Relaxed structures: P63/mmc BN(0001) on Fd-3m Ag2MoO4(111)

14 cells of BN(0001) on 2 of Ag2MoO4(111), with [5-4-10] along [1-10]; the film is strained by −1.3% and −1.3% in the plane and −0.7% along its normal. The learned potential PET-MAD placed the film on the substrate, for up to three pairs of terminations. DFT then relaxed up to 6 Å on each side of the interface, with the rest of the substrate held and the rest of the film rigid, and the same atoms of each slab alone.

The interface (32 Ag, 84 B, 16 Mo, 84 N and 64 O atoms), relaxed in r2SCAN+rVV10:
280
Lattice="-3.2668 5.6582 0 -9.8003 -5.6582 0 0 0 53.76" pbc="T T F"
O -3.351 3.174 7.031
Ag -4.538 4.915 7.319
Ag -4.498 -1.57 7.59
Ag -11.581 -1.028 7.58
O -4.781 0.673 7.791
O -1.973 0.998 8.2
O -6.605 -2.032 8.252
O -11.131 0.971 8.293
Mo -3.543 1.826 8.252
O -5.898 3.318 8.523
O -9.813 -1.977 8.634
O -8.277 1.301 8.613
Mo -6.565 -3.66 8.967
Ag -6.608 -0.045 9.496
Ag -9.797 -5.317 9.628
O -3.741 2.32 9.929
Mo -6.125 3.525 10.289
Mo -9.912 -1.842 10.365
O -4.375 -1.288 10.58
O -6.735 -3.547 10.748
O -11.399 -0.954 10.831
O -8.481 -0.962 10.947
O -4.887 4.623 10.975
O -9.981 -3.497 11.055
O -6.284 1.928 11.082
Ag -6.465 -1.677 12.151
Ag -4.662 0.806 12.155
Ag -8.255 1.032 12.216
Ag -3.2 3.484 12.204
Ag -8.161 -4.687 12.31
Ag -1.735 0.951 12.278
O -11.254 -2.726 13.657
O -8.346 -2.726 13.657
O -4.721 -2.726 13.657
O -9.8 -0.207 13.657
O -3.267 -0.207 13.657
O -5.079 2.933 13.657
O -6.533 0 13.803
O 0 0 13.803
Mo -9.8 -1.886 14.25
Mo -3.267 -1.886 14.25
Ag -6.534 -3.772 14.917
Ag -3.267 1.886 14.917
Mo -6.533 0 15.584
Mo 0 0 15.584
O -9.8 -1.886 16.031
O -3.267 -1.886 16.031
O -8.346 -4.819 16.178
O -6.534 -1.679 16.178
O -7.988 0.839 16.178
O -5.079 0.84 16.178
O -1.454 0.839 16.178
O -3.267 3.979 16.178
Ag -8.167 -2.829 17.585
Ag -4.9 -2.829 17.585
Ag -9.8 0 17.585
Ag -3.267 0 17.585
Ag -4.9 2.829 17.585
Ag -1.633 2.829 17.585
O -9.8 -3.979 18.991
O -11.613 -0.839 18.991
O -7.988 -0.839 18.991
O -5.079 -0.84 18.991
O -1.454 -0.84 18.991
O -6.534 1.679 18.991
O -6.534 -3.772 19.138
O -3.267 1.886 19.138
Mo -6.533 0 19.585
Mo 0 0 19.585
Ag -9.8 -1.886 20.252
Ag -3.267 -1.886 20.252
Mo -6.534 -3.772 20.919
Mo -3.267 1.886 20.919
O -6.533 0 21.366
O 0 0 21.366
O -7.988 -2.933 21.512
O -5.079 -2.933 21.512
O -9.8 0.207 21.512
O -3.267 0.207 21.512
O -4.721 2.726 21.512
O -1.813 2.726 21.512
Ag -9.807 -3.691 22.914
Ag -11.322 -1.106 22.934
Ag -1.687 -0.91 22.919
Ag -6.547 2.088 22.901
Ag -8.193 -1.187 22.967
Ag -5.063 -0.917 23.006
O -8.209 0.859 24.037
O -11.222 1.044 23.978
O -1.902 1.272 24.136
O -4.819 1.212 24.269
O -3.386 3.749 24.505
O -6.316 -2.394 24.642
O -3.343 -1.459 24.645
Mo -9.705 1.499 24.806
O -9.847 -1.294 24.862
Mo -3.344 1.99 24.88
Ag -9.826 -5.455 25.377
Ag -6.665 -0.191 25.518
Mo -3.451 -1.85 26.371
O -9.568 -3.588 26.519
O -9.77 1.057 26.506
Mo -9.613 -1.836 26.552
O -3.276 1.769 26.628
O -6.835 2.055 26.575
O -4.898 -1.112 27.126
O -8.05 -1.276 27.203
O -5.284 4.387 27.225
Ag -3.214 4.183 27.534
O -10.941 -1.37 27.638
Ag -6.477 -2.812 27.813
Ag -5.145 1.07 27.76
N -5.998 -3.352 30.207
B -4.127 -1.193 30.242
B -6.003 0.415 30.235
N -7.398 0.69 30.24
B -3.647 1.229 30.241
N -5.06 1.5 30.166
B -7.858 2.035 30.203
B -5.528 2.858 30.22
N -6.929 3.116 30.202
N -8.327 -4.161 30.348
B -6.468 -1.996 30.29
B -10.66 -1.199 30.345
N -5.527 -0.924 30.297
B -8.334 -0.39 30.293
B -1.79 -0.386 30.291
N -9.728 -0.12 30.322
N -3.192 -0.119 30.258
N -0.859 0.689 30.325
B -10.201 1.216 30.285
B -1.321 2.038 30.332
N -2.725 2.307 30.311
B -3.19 3.655 30.348
N -4.593 3.922 30.315
B -9.26 -5.239 30.358
B -8.798 -2.814 30.365
N -10.193 -2.545 30.386
N -7.864 -1.734 30.366
N -12.06 -0.927 30.402
N -6.423 -1.978 33.546
N -4.089 -1.17 33.534
B -5.489 -0.901 33.533
N -5.956 0.447 33.526
B -7.356 0.715 33.539
B -5.023 1.525 33.539
N -7.823 2.063 33.532
N -5.49 2.871 33.539
B -6.89 3.141 33.533
N -9.223 -5.211 33.599
B -8.29 -4.133 33.59
B -5.957 -3.326 33.552
N -8.756 -2.786 33.592
B -10.157 -2.517 33.597
B -7.823 -1.709 33.567
N -10.623 -1.169 33.601
B -12.023 -0.9 33.595
N -8.289 -0.361 33.563
N -1.757 -0.361 33.569
B -9.69 -0.093 33.578
B -3.156 -0.092 33.55
B -0.823 0.717 33.589
N -10.156 1.255 33.573
N -3.623 1.255 33.55
N -1.291 2.064 33.596
B -2.69 2.333 33.577
N -3.157 3.68 33.584
B -4.556 3.95 33.563
B -9.22 -5.205 36.857
N -8.287 -4.128 36.857
N -5.953 -3.319 36.857
B -8.753 -2.781 36.857
N -10.153 -2.511 36.857
B -6.42 -1.972 36.857
N -7.82 -1.703 36.857
B -10.62 -1.164 36.857
B -4.087 -1.164 36.857
N -12.02 -0.894 36.857
N -5.487 -0.894 36.857
B -8.287 -0.356 36.857
B -1.753 -0.356 36.857
N -9.687 -0.086 36.857
N -3.153 -0.086 36.857
B -5.953 0.453 36.857
N -7.353 0.722 36.857
N -0.82 0.722 36.857
B -10.153 1.261 36.857
B -3.62 1.261 36.857
N -5.02 1.53 36.857
B -7.82 2.069 36.857
B -1.286 2.069 36.857
N -2.687 2.339 36.857
B -5.487 2.878 36.857
N -6.887 3.147 36.857
B -3.153 3.686 36.857
N -4.553 3.955 36.857
N -9.22 -5.205 40.07
B -8.287 -4.128 40.07
B -5.953 -3.319 40.07
N -8.753 -2.781 40.07
B -10.153 -2.511 40.07
N -6.42 -1.972 40.07
B -7.82 -1.703 40.07
N -10.62 -1.164 40.07
N -4.087 -1.164 40.07
B -12.02 -0.894 40.07
B -5.487 -0.894 40.07
N -8.287 -0.356 40.07
N -1.753 -0.356 40.07
B -9.687 -0.086 40.07
B -3.153 -0.086 40.07
N -5.953 0.453 40.07
B -7.353 0.722 40.07
B -0.82 0.722 40.07
N -10.153 1.261 40.07
N -3.62 1.261 40.07
B -5.02 1.53 40.07
N -7.82 2.069 40.07
N -1.286 2.069 40.07
B -2.687 2.339 40.07
N -5.487 2.878 40.07
B -6.887 3.147 40.07
N -3.153 3.686 40.07
B -4.553 3.955 40.07
B -9.211 -5.216 43.384
N -8.277 -4.138 43.386
N -5.944 -3.33 43.386
B -8.744 -2.791 43.384
N -10.144 -2.521 43.386
B -6.411 -1.983 43.384
N -7.81 -1.713 43.386
B -10.611 -1.174 43.384
B -4.077 -1.174 43.384
N -12.011 -0.905 43.386
N -5.477 -0.905 43.386
B -8.277 -0.366 43.384
B -1.744 -0.366 43.384
N -9.677 -0.096 43.386
N -3.144 -0.096 43.386
B -5.944 0.442 43.384
N -7.344 0.712 43.386
N -0.81 0.712 43.386
B -10.144 1.251 43.384
B -3.611 1.251 43.384
N -5.01 1.52 43.386
B -7.811 2.059 43.384
B -1.277 2.059 43.384
N -2.677 2.328 43.386
B -5.477 2.867 43.384
N -6.877 3.137 43.386
B -3.144 3.675 43.384
N -4.544 3.945 43.386
N -9.218 -5.217 46.701
B -8.284 -4.139 46.703
B -5.951 -3.331 46.703
N -8.751 -2.792 46.701
B -10.151 -2.522 46.703
N -6.418 -1.983 46.701
B -7.818 -1.714 46.703
N -10.618 -1.175 46.701
N -4.084 -1.175 46.701
B -12.018 -0.906 46.703
B -5.484 -0.906 46.703
N -8.284 -0.367 46.701
N -1.751 -0.367 46.701
B -9.684 -0.097 46.703
B -3.151 -0.097 46.703
N -5.951 0.442 46.701
B -7.351 0.711 46.703
B -0.818 0.711 46.703
N -10.151 1.25 46.701
N -3.618 1.25 46.701
B -5.018 1.519 46.703
N -7.818 2.058 46.701
N -1.284 2.058 46.701
B -2.684 2.328 46.703
N -5.484 2.867 46.701
B -6.884 3.136 46.703
N -3.151 3.675 46.701
B -4.551 3.944 46.703

The strained slab of P63/mmc BN(0001) alone (84 B and 84 N atoms), relaxed in r2SCAN+rVV10:
168
Lattice="-3.2668 5.6582 0 -9.8003 -5.6582 0 0 0 30.24" pbc="T T F"
B -9.188 -5.177 6.886
N -8.255 -4.099 6.888
N -5.921 -3.291 6.888
B -8.721 -2.752 6.886
N -10.122 -2.483 6.888
B -6.388 -1.944 6.885
N -7.788 -1.675 6.887
B -10.588 -1.135 6.885
B -4.055 -1.136 6.887
N -11.989 -0.866 6.888
N -5.455 -0.866 6.888
B -8.255 -0.327 6.885
B -1.721 -0.327 6.887
N -9.655 -0.058 6.887
N -3.122 -0.058 6.889
B -5.921 0.481 6.886
N -7.322 0.75 6.888
N -0.788 0.75 6.889
B -10.121 1.29 6.885
B -3.588 1.289 6.887
N -4.988 1.559 6.889
B -7.788 2.098 6.886
B -1.255 2.098 6.886
N -2.655 2.367 6.889
B -5.455 2.906 6.887
N -6.855 3.175 6.889
B -3.121 3.714 6.887
N -4.522 3.984 6.889
N -9.194 -5.178 10.189
B -8.261 -4.101 10.189
B -5.927 -3.292 10.189
N -8.727 -2.754 10.188
B -10.127 -2.484 10.189
N -6.394 -1.945 10.189
B -7.794 -1.676 10.189
N -10.594 -1.137 10.189
N -4.06 -1.137 10.189
B -11.994 -0.867 10.189
B -5.46 -0.867 10.189
N -8.261 -0.329 10.189
N -1.727 -0.329 10.189
B -9.661 -0.059 10.189
B -3.127 -0.059 10.189
N -5.927 0.48 10.189
B -7.327 0.749 10.189
B -0.794 0.75 10.189
N -10.128 1.288 10.188
N -3.594 1.288 10.189
B -4.994 1.558 10.189
N -7.794 2.096 10.189
N -1.261 2.096 10.189
B -2.66 2.366 10.189
N -5.46 2.905 10.189
B -6.86 3.174 10.19
N -3.127 3.713 10.189
B -4.527 3.983 10.19
B -9.196 -5.172 13.51
N -8.263 -4.094 13.51
N -5.929 -3.286 13.51
B -8.73 -2.747 13.51
N -10.13 -2.478 13.51
B -6.396 -1.939 13.51
N -7.796 -1.669 13.51
B -10.596 -1.131 13.51
B -4.063 -1.131 13.51
N -11.996 -0.861 13.51
N -5.463 -0.861 13.51
B -8.263 -0.322 13.51
B -1.729 -0.322 13.51
N -9.663 -0.053 13.51
N -3.129 -0.053 13.51
B -5.929 0.486 13.51
N -7.329 0.756 13.51
N -0.796 0.755 13.51
B -10.13 1.294 13.51
B -3.596 1.294 13.51
N -4.996 1.564 13.51
B -7.796 2.103 13.51
B -1.263 2.103 13.51
N -2.663 2.372 13.51
B -5.463 2.911 13.51
N -6.863 3.18 13.51
B -3.129 3.719 13.51
N -4.529 3.989 13.51
N -9.196 -5.172 16.722
B -8.263 -4.094 16.722
B -5.929 -3.286 16.722
N -8.73 -2.747 16.722
B -10.13 -2.478 16.722
N -6.396 -1.939 16.722
B -7.796 -1.669 16.722
N -10.596 -1.131 16.722
N -4.063 -1.131 16.722
B -11.996 -0.861 16.722
B -5.463 -0.861 16.722
N -8.263 -0.322 16.722
N -1.729 -0.322 16.722
B -9.663 -0.053 16.722
B -3.129 -0.053 16.722
N -5.929 0.486 16.722
B -7.329 0.756 16.722
B -0.796 0.755 16.722
N -10.13 1.294 16.722
N -3.596 1.294 16.722
B -4.996 1.564 16.722
N -7.796 2.103 16.722
N -1.263 2.103 16.722
B -2.663 2.372 16.722
N -5.463 2.911 16.722
B -6.863 3.18 16.722
N -3.129 3.719 16.722
B -4.529 3.989 16.722
B -9.187 -5.183 20.036
N -8.253 -4.105 20.038
N -5.92 -3.296 20.038
B -8.72 -2.758 20.036
N -10.12 -2.488 20.038
B -6.387 -1.949 20.036
N -7.787 -1.68 20.038
B -10.587 -1.141 20.036
B -4.053 -1.141 20.036
N -11.987 -0.871 20.038
N -5.453 -0.871 20.038
B -8.254 -0.333 20.036
B -1.72 -0.333 20.036
N -9.653 -0.063 20.038
N -3.12 -0.063 20.038
B -5.92 0.476 20.036
N -7.32 0.745 20.038
N -0.786 0.745 20.038
B -10.12 1.284 20.036
B -3.587 1.284 20.036
N -4.987 1.554 20.038
B -7.787 2.092 20.036
B -1.253 2.092 20.036
N -2.653 2.362 20.038
B -5.454 2.901 20.036
N -6.853 3.17 20.038
B -3.12 3.709 20.036
N -4.52 3.978 20.038
N -9.194 -5.183 23.354
B -8.261 -4.106 23.355
B -5.927 -3.297 23.355
N -8.727 -2.758 23.354
B -10.127 -2.489 23.355
N -6.394 -1.95 23.354
B -7.794 -1.681 23.355
N -10.594 -1.142 23.354
N -4.06 -1.142 23.354
B -11.994 -0.872 23.355
B -5.46 -0.872 23.355
N -8.261 -0.333 23.354
N -1.727 -0.333 23.354
B -9.661 -0.064 23.355
B -3.127 -0.064 23.355
N -5.927 0.475 23.354
B -7.327 0.744 23.355
B -0.794 0.744 23.355
N -10.127 1.283 23.354
N -3.594 1.283 23.354
B -4.994 1.553 23.355
N -7.794 2.092 23.354
N -1.26 2.092 23.354
B -2.66 2.361 23.355
N -5.46 2.9 23.354
B -6.86 3.169 23.355
N -3.127 3.708 23.354
B -4.527 3.978 23.355

The interface (32 Ag, 84 B, 16 Mo, 84 N and 64 O atoms), relaxed in r2SCAN+rVV10:
280
Lattice="-3.2668 5.6582 0 -9.8003 -5.6582 0 0 0 56" pbc="T T F"
O -6.539 -3.77 7.023
O -3.111 1.985 6.978
Ag -3.263 -1.869 8.282
Mo -6.521 -3.765 8.719
Mo -3.205 1.934 8.673
O -3.245 0.202 9.222
O -4.712 2.791 9.222
O -7.968 -2.91 9.334
O -9.794 0.214 9.334
O -8.269 2.757 9.293
O -1.785 2.739 9.379
Ag -9.759 -3.877 10.445
Ag -8.089 -0.893 10.439
Ag -11.508 -0.86 10.457
Ag -5.037 -0.873 10.588
Ag -1.475 -0.844 10.578
Ag -6.536 1.733 10.583
O -4.694 1.068 11.912
O -8.011 -4.618 11.966
O -6.549 -2.101 11.959
O -8.364 1.031 11.956
O -1.789 1.062 11.957
O -3.237 3.577 11.96
O -9.802 -1.885 12.098
O -3.258 -1.878 12.082
Mo -9.818 1.875 12.536
Mo -3.243 1.898 12.533
Ag -6.548 -0.009 13.238
Ag -13.056 0.005 13.263
Mo -9.8 -1.886 13.858
Mo -3.267 -1.886 13.858
O -6.534 -3.772 14.305
O -3.267 1.886 14.305
O -9.8 -3.565 14.452
O -11.254 -1.047 14.452
O -8.346 -1.047 14.452
O -4.721 -1.047 14.452
O -1.813 -1.047 14.452
O -6.534 2.093 14.452
Ag -8.167 -4.715 15.859
Ag -6.533 -1.886 15.859
Ag -8.167 0.943 15.859
Ag -4.9 0.943 15.859
Ag -1.633 0.943 15.859
Ag -3.267 3.772 15.859
O -11.254 -2.726 17.266
O -8.346 -2.726 17.266
O -4.721 -2.726 17.266
O -9.8 -0.207 17.266
O -3.267 -0.207 17.266
O -5.079 2.933 17.266
O -6.533 0 17.412
O 0 0 17.412
Mo -9.8 -1.886 17.859
Mo -3.267 -1.886 17.859
Ag -6.534 -3.772 18.526
Ag -3.267 1.886 18.526
Mo -6.533 0 19.193
Mo 0 0 19.193
O -9.8 -1.886 19.64
O -3.267 -1.886 19.64
O -8.346 -4.819 19.787
O -6.534 -1.679 19.787
O -7.988 0.839 19.787
O -5.079 0.84 19.787
O -1.454 0.839 19.787
O -3.267 3.979 19.787
Ag -8.167 -2.829 21.193
Ag -4.9 -2.829 21.193
Ag -9.8 0 21.193
Ag -3.267 0 21.193
Ag -4.9 2.829 21.193
Ag -1.633 2.829 21.193
O -9.8 -3.979 22.6
O -11.613 -0.839 22.6
O -7.988 -0.839 22.6
O -5.079 -0.84 22.6
O -1.454 -0.84 22.6
O -6.534 1.679 22.6
O -6.534 -3.772 22.747
O -3.267 1.886 22.747
Mo -6.533 0 23.194
Mo 0 0 23.194
Ag -9.844 -1.886 23.807
Ag -6.533 3.741 23.846
Mo -6.591 -3.772 24.52
Mo -3.253 1.861 24.518
O -7.969 -2.76 25.023
O -6.528 -0.005 24.966
O -0.006 0.007 24.957
O -10.007 0.203 25.074
O -3.429 0.169 25.058
O -1.728 2.565 25.078
O -4.622 2.824 25.119
O -8.347 2.564 25.164
Ag -8.228 -1.096 26.484
Ag -4.688 -0.932 26.539
Ag -6.567 2.02 26.491
Ag -9.878 -3.721 26.62
Ag -11.322 -0.882 26.552
Ag -4.939 4.614 26.571
O -7.832 -4.133 27.474
O -2.07 0.901 27.581
O -3.026 3.65 27.685
O -8.309 0.616 27.899
O -4.977 1.395 27.971
O -5.779 -2.104 28.079
Mo -3.28 1.991 28.324
Mo -9.591 1.839 28.363
Ag -6.379 -0.095 29.119
O -9.929 1.659 30.01
O -3.03 1.999 30.002
N -4.999 -0.269 32.342
B -5.934 -1.351 32.405
N -7.338 -1.081 32.426
B -5.463 1.083 32.409
N -6.87 1.347 32.353
B -7.337 2.698 32.414
N -6.4 3.772 32.432
N -5.469 -2.695 32.466
B -3.595 -0.536 32.457
B -7.807 0.269 32.459
B -5 3.501 32.538
B -8.27 -2.16 32.587
N -9.668 -1.887 32.65
B -1.268 0.266 32.64
N -9.194 0.538 32.615
N -2.669 0.534 32.602
B -9.67 1.884 32.572
B -3.135 1.884 32.609
N -4.539 2.153 32.55
N -4.068 4.576 32.62
B -8.733 -4.579 32.691
N -10.135 -4.313 32.686
N -7.799 -3.499 32.675
B -10.605 -2.966 32.692
B -10.132 -0.538 32.659
N -11.532 -0.269 32.694
N -2.204 2.961 32.715
B -2.666 4.308 32.681
B -5.452 -2.681 35.814
N -5.919 -1.334 35.802
B -7.319 -1.064 35.833
N -3.585 -0.525 35.818
B -4.985 -0.256 35.805
N -7.786 0.283 35.823
N -5.453 1.091 35.802
B -6.853 1.36 35.806
B -4.519 2.168 35.834
N -7.319 2.708 35.797
N -4.985 3.516 35.841
B -6.385 3.786 35.816
N -8.719 -4.565 35.908
B -10.119 -4.296 35.906
B -7.785 -3.488 35.879
N -10.586 -2.949 35.911
N -8.252 -2.141 35.872
B -9.653 -1.872 35.896
N -10.12 -0.525 35.894
B -11.52 -0.255 35.907
N -1.253 0.284 35.888
B -9.187 0.553 35.857
B -2.652 0.553 35.857
N -9.652 1.9 35.852
N -3.12 1.9 35.87
B -2.186 2.978 35.897
N -2.653 4.325 35.905
B -4.053 4.595 35.88
B -8.72 -4.564 39.149
N -10.12 -4.294 39.149
N -7.786 -3.486 39.149
B -10.586 -2.947 39.149
N -5.453 -2.678 39.149
B -8.253 -2.139 39.149
N -9.653 -1.869 39.149
B -5.92 -1.33 39.149
N -7.32 -1.061 39.149
B -10.12 -0.522 39.149
B -3.586 -0.522 39.149
N -11.52 -0.253 39.149
N -4.986 -0.253 39.149
B -7.786 0.286 39.149
B -1.253 0.286 39.149
N -9.186 0.556 39.149
N -2.653 0.556 39.149
B -5.453 1.094 39.149
N -6.853 1.364 39.149
B -9.653 1.903 39.149
B -3.119 1.903 39.149
N -4.52 2.172 39.149
B -7.32 2.711 39.149
N -2.186 2.981 39.149
B -4.986 3.52 39.149
N -6.386 3.789 39.149
B -2.653 4.328 39.149
N -4.053 4.597 39.149
N -8.72 -4.564 42.362
B -10.12 -4.294 42.362
B -7.786 -3.486 42.362
N -10.586 -2.947 42.362
B -5.453 -2.678 42.362
N -8.253 -2.139 42.362
B -9.653 -1.869 42.362
N -5.92 -1.33 42.362
B -7.32 -1.061 42.362
N -10.12 -0.522 42.362
N -3.586 -0.522 42.362
B -11.52 -0.253 42.362
B -4.986 -0.253 42.362
N -7.786 0.286 42.362
N -1.253 0.286 42.362
B -9.186 0.556 42.362
B -2.653 0.556 42.362
N -5.453 1.094 42.362
B -6.853 1.364 42.362
N -9.653 1.903 42.362
N -3.119 1.903 42.362
B -4.52 2.172 42.362
N -7.32 2.711 42.362
B -2.186 2.981 42.362
N -4.986 3.52 42.362
B -6.386 3.789 42.362
N -2.653 4.328 42.362
B -4.053 4.597 42.362
B -8.71 -4.574 45.676
N -10.11 -4.304 45.678
N -7.777 -3.496 45.678
B -10.577 -2.958 45.676
N -5.444 -2.688 45.678
B -8.244 -2.149 45.676
N -9.644 -1.88 45.678
B -5.91 -1.341 45.676
N -7.31 -1.071 45.678
B -10.111 -0.532 45.676
B -3.577 -0.532 45.676
N -11.51 -0.263 45.678
N -4.977 -0.263 45.678
B -7.777 0.276 45.676
B -1.244 0.276 45.676
N -9.177 0.545 45.678
N -2.643 0.545 45.678
B -5.444 1.084 45.676
N -6.843 1.354 45.678
B -9.644 1.892 45.676
B -3.11 1.892 45.676
N -4.51 2.162 45.678
B -7.31 2.701 45.676
N -2.177 2.97 45.678
B -4.977 3.509 45.676
N -6.377 3.779 45.678
B -2.644 4.317 45.676
N -4.043 4.587 45.678
N -8.717 -4.575 48.994
B -10.117 -4.306 48.995
B -7.784 -3.497 48.995
N -10.584 -2.958 48.994
B -5.451 -2.689 48.995
N -8.251 -2.15 48.994
B -9.651 -1.88 48.995
N -5.917 -1.341 48.994
B -7.317 -1.072 48.995
N -10.117 -0.533 48.994
N -3.584 -0.533 48.994
B -11.517 -0.264 48.995
B -4.984 -0.264 48.995
N -7.784 0.275 48.994
N -1.25 0.275 48.994
B -9.184 0.544 48.995
B -2.651 0.544 48.995
N -5.451 1.083 48.994
B -6.851 1.353 48.995
N -9.651 1.892 48.994
N -3.117 1.892 48.994
B -4.517 2.161 48.995
N -7.317 2.7 48.994
B -2.184 2.969 48.995
N -4.984 3.508 48.994
B -6.384 3.778 48.995
N -2.651 4.317 48.994
B -4.051 4.586 48.995
